Relaxed structures: P-6m2 WC(10-10) on Pnma PtGe(001)

8 cells of WC(10-10) on 3 of PtGe(001), with [1-210] along [100]; the film is strained by −0.9% and −1.7% in the plane and +0.8% along its normal. The learned potential PET-MAD placed the film on the substrate, for up to three pairs of terminations. DFT then relaxed up to 6 Å on each side of the interface, with the rest of the substrate held and the rest of the film rigid, and the same atoms of each slab alone.

The interface (40 C, 24 Ge, 24 Pt and 40 W atoms), relaxed in r2SCAN+rVV10:
128
Lattice="0 5.7568 0 -11.1385 0 0 0 0 38.4" pbc="T T F"
Ge -10.21 4.033 7.493
Ge -6.497 4.033 7.493
Ge -2.784 4.033 7.493
Pt -8.357 5.697 8.232
Pt -4.644 5.697 8.232
Pt -0.931 5.697 8.232
Pt -8.36 2.88 8.745
Pt -4.647 2.88 8.745
Pt -0.934 2.88 8.745
Ge -10.211 1.155 9.341
Ge -6.498 1.155 9.341
Ge -2.785 1.155 9.341
Ge -8.354 4.653 10.503
Ge -4.641 4.653 10.503
Ge -0.929 4.653 10.503
Pt -10.213 2.902 11.144
Pt -6.501 2.902 11.144
Pt -2.788 2.902 11.144
Pt -10.211 0.027 11.8
Pt -6.498 0.027 11.8
Pt -2.785 0.027 11.8
Ge -8.354 1.809 12.449
Ge -4.641 1.809 12.449
Ge -0.928 1.809 12.449
Ge -10.207 4.025 13.51
Ge -6.537 3.978 13.513
Ge -2.738 3.979 13.515
Pt -8.389 0.079 14.238
Pt -0.901 0.073 14.245
Pt -4.644 5.746 14.175
Pt -4.638 2.873 14.706
Pt -8.414 2.999 14.813
Pt -0.858 2.99 14.811
Ge -6.501 0.989 15.484
Ge -2.79 0.969 15.51
Ge -10.209 1.157 15.612
Ge -4.633 4.61 16.515
Ge -8.267 4.761 16.826
Ge -0.982 4.757 16.812
Pt -6.479 2.854 16.932
Pt -2.792 2.864 16.927
Pt -10.207 3.096 17.17
Pt -10.197 0.196 18.131
Ge -4.639 1.805 18.225
Pt -3.052 5.352 18.305
Ge -1.049 1.938 18.35
Ge -8.245 1.97 18.351
Pt -6.166 5.303 18.355
C -7.487 2.263 20.137
C -4.64 2.254 20.091
C -1.795 2.264 20.14
C -7.382 5.141 20.116
C -4.652 5.146 20.143
C -1.9 5.143 20.108
C -10.21 5.156 20.122
C -10.21 2.284 20.355
W -3.242 3.698 20.845
W -8.837 0.798 20.894
W -6.048 0.817 20.884
W -3.235 0.816 20.878
W -0.445 0.798 20.895
W -8.83 3.703 20.89
W -6.042 3.696 20.854
W -0.452 3.704 20.889
C -4.641 3.705 22.533
C -1.866 3.707 22.548
C -10.211 0.819 22.588
C -7.423 0.824 22.563
C -4.641 0.826 22.553
C -1.861 0.824 22.561
C -10.211 3.713 22.586
C -7.418 3.706 22.551
W -8.816 2.269 23.412
W -6.032 2.269 23.405
W -3.25 2.269 23.403
W -0.468 2.27 23.412
W -8.815 5.144 23.416
W -6.031 5.145 23.401
W -3.252 5.145 23.399
W -0.468 5.144 23.416
C -10.211 2.265 25.088
C -7.426 2.265 25.088
C -4.642 2.265 25.088
C -1.857 2.265 25.088
C -10.211 5.143 25.088
C -7.426 5.143 25.088
C -4.642 5.143 25.088
C -1.857 5.143 25.088
W -8.818 0.826 25.938
W -6.034 0.826 25.938
W -3.249 0.826 25.938
W -0.465 0.826 25.938
W -8.818 3.704 25.938
W -6.034 3.704 25.938
W -3.249 3.704 25.938
W -0.465 3.704 25.938
C -10.215 0.826 27.625
C -7.431 0.826 27.625
C -4.646 0.826 27.625
C -1.861 0.826 27.625
C -10.215 3.704 27.625
C -7.431 3.704 27.625
C -4.646 3.704 27.625
C -1.861 3.704 27.625
W -8.82 2.265 28.488
W -6.035 2.265 28.488
W -3.251 2.265 28.488
W -0.466 2.265 28.488
W -8.82 5.144 28.488
W -6.035 5.144 28.488
W -3.251 5.144 28.488
W -0.466 5.144 28.488
C -10.214 2.264 30.194
C -7.43 2.264 30.194
C -4.645 2.264 30.194
C -1.861 2.264 30.194
C -10.214 5.143 30.194
C -7.43 5.143 30.194
C -4.645 5.143 30.194
C -1.861 5.143 30.194
W -8.821 0.825 30.946
W -6.036 0.825 30.946
W -3.252 0.825 30.946
W -0.467 0.825 30.946
W -8.821 3.704 30.946
W -6.036 3.704 30.946
W -3.252 3.704 30.946
W -0.467 3.704 30.946

The strained slab of P-6m2 WC(10-10) alone (40 C and 40 W atoms), relaxed in r2SCAN+rVV10:
80
Lattice="0 5.7568 0 -11.1385 0 0 0 0 24" pbc="T T F"
C -10.213 2.213 6.635
C -7.428 2.213 6.635
C -4.643 2.213 6.635
C -1.859 2.213 6.635
C -10.213 5.092 6.635
C -7.428 5.092 6.635
C -4.643 5.092 6.635
C -1.859 5.092 6.635
W -8.82 0.774 7.259
W -6.036 0.774 7.259
W -3.251 0.774 7.259
W -0.467 0.774 7.259
W -8.82 3.653 7.259
W -6.036 3.653 7.259
W -3.251 3.653 7.259
W -0.467 3.653 7.259
C -10.213 0.774 8.976
C -7.428 0.774 8.976
C -4.644 0.774 8.976
C -1.859 0.774 8.976
C -10.213 3.652 8.976
C -7.428 3.652 8.976
C -4.644 3.652 8.976
C -1.859 3.652 8.976
W -8.82 2.213 9.815
W -6.036 2.213 9.815
W -3.251 2.213 9.815
W -0.467 2.213 9.815
W -8.82 5.092 9.815
W -6.036 5.092 9.815
W -3.251 5.092 9.815
W -0.467 5.092 9.815
C -10.213 2.214 11.499
C -7.428 2.214 11.499
C -4.644 2.214 11.499
C -1.859 2.214 11.499
C -10.213 5.092 11.499
C -7.428 5.092 11.499
C -4.644 5.092 11.499
C -1.859 5.092 11.499
W -8.82 0.774 12.349
W -6.036 0.774 12.349
W -3.251 0.774 12.349
W -0.467 0.774 12.349
W -8.82 3.653 12.349
W -6.036 3.653 12.349
W -3.251 3.653 12.349
W -0.467 3.653 12.349
C -10.217 0.774 14.036
C -7.432 0.774 14.036
C -4.648 0.774 14.036
C -1.863 0.774 14.036
C -10.217 3.653 14.036
C -7.432 3.653 14.036
C -4.648 3.653 14.036
C -1.863 3.653 14.036
W -8.822 2.214 14.898
W -6.037 2.214 14.898
W -3.253 2.214 14.898
W -0.468 2.214 14.898
W -8.822 5.092 14.898
W -6.037 5.092 14.898
W -3.253 5.092 14.898
W -0.468 5.092 14.898
C -10.216 2.213 16.605
C -7.432 2.213 16.605
C -4.647 2.213 16.605
C -1.862 2.213 16.605
C -10.216 5.091 16.605
C -7.432 5.091 16.605
C -4.647 5.091 16.605
C -1.862 5.091 16.605
W -8.823 0.774 17.356
W -6.038 0.774 17.356
W -3.253 0.774 17.356
W -0.469 0.774 17.356
W -8.823 3.652 17.356
W -6.038 3.652 17.356
W -3.253 3.652 17.356
W -0.469 3.652 17.356
